Relaxed structures: In0.125Ga0.875As/Al0.75Ga0.25As0.375P0.625 on GaAs(001)

Each layer is strained to the substrate's lattice, and an alloy is one quasirandom cell.

A superlattice of the two layers (Al17As35Ga27In4P13), relaxed in r2SCAN:
96
Lattice="7.9917 0 0 0 7.9917 0 0 0 33.5156" pbc="T T T"
Ga 3.977 4.013 0.705
Ga 3.983 7.977 0.693
Ga 0.029 4.018 0.771
In 0.017 7.974 0.755
As 5.983 4.087 2.102
As 2.02 3.998 2.199
As 5.884 7.895 2.183
As 2.109 0.001 2.261
Ga 2.032 2.011 3.648
In 5.976 2.016 3.636
Ga 2.026 5.982 3.645
Ga 5.966 5.971 3.639
As 7.991 5.993 5.04
As 0.094 1.995 5.12
As 3.997 5.978 5.086
As 3.914 2.002 5.166
Ga 0.016 4.009 6.495
Ga 3.984 4.007 6.512
Ga 0.014 7.974 6.498
Ga 3.983 7.97 6.516
As 2.009 4.008 7.911
As 5.985 3.995 7.892
As 1.995 7.978 7.932
As 5.997 7.99 7.912
Ga 2.011 2.01 9.318
Ga 5.978 2.009 9.321
Ga 2.009 5.98 9.317
Ga 5.975 5.981 9.318
As 0.001 2.082 10.692
As 0.009 5.913 10.67
As 3.991 1.992 10.774
As 3.976 5.998 10.751
Ga 0.018 4.012 12.165
Ga 3.979 4.009 12.174
In 0.026 7.98 12.199
Ga 3.968 7.975 12.198
As 5.999 4.081 13.539
As 1.996 3.996 13.626
As 5.899 7.895 13.645
As 2.088 0.005 13.753
Ga 2.013 2.04 15.112
In 5.985 2.022 15.092
Ga 2.01 5.956 15.101
Ga 5.98 5.959 15.084
As 4.001 5.96 16.521
As 7.985 5.982 16.507
As 0.087 2.008 16.6
As 3.912 2.025 16.614
Al 0.016 7.972 17.948
Al 3.982 7.971 17.921
Ga 4.017 4.015 17.991
Ga 7.969 4.015 17.985
P 5.984 4.001 19.323
As 5.98 7.988 19.321
As 2.006 4.023 19.378
As 2.014 7.964 19.359
Ga 2.045 1.997 20.743
Al 5.949 2.048 20.681
Al 5.949 5.945 20.692
Al 2.045 5.998 20.794
P 4.018 2.013 22.08
As 7.971 2.013 22.072
P 4.025 5.98 22.1
As 7.965 5.98 22.089
Al 4.049 0.007 23.388
Al 4.003 3.991 23.432
Al 7.937 0.005 23.45
Al 7.987 3.992 23.497
P 5.98 0.004 24.779
P 2.011 3.998 24.767
P 5.981 3.994 24.777
As 2.008 7.991 24.764
Ga 2 2.048 26.123
Al 5.991 2.003 26.082
Al 1.999 5.946 26.129
Al 5.991 5.992 26.084
P 4.012 2.005 27.398
P 7.975 2.011 27.42
P 4.011 5.989 27.401
P 7.976 5.982 27.423
Al 4.001 0.006 28.696
Al 7.984 0.005 28.725
Ga 4.049 3.991 28.7
Ga 7.936 3.991 28.763
As 2.013 0.011 30.107
As 5.976 0.007 30.131
As 2.034 3.994 30.073
P 5.953 3.995 30.105
Ga 2.063 2.023 31.505
Al 5.926 2.058 31.482
Al 5.924 5.939 31.473
Al 2.064 5.982 31.474
As 7.985 2.102 32.805
As 0.011 5.891 32.758
P 3.998 2.008 32.895
P 3.981 5.986 32.86
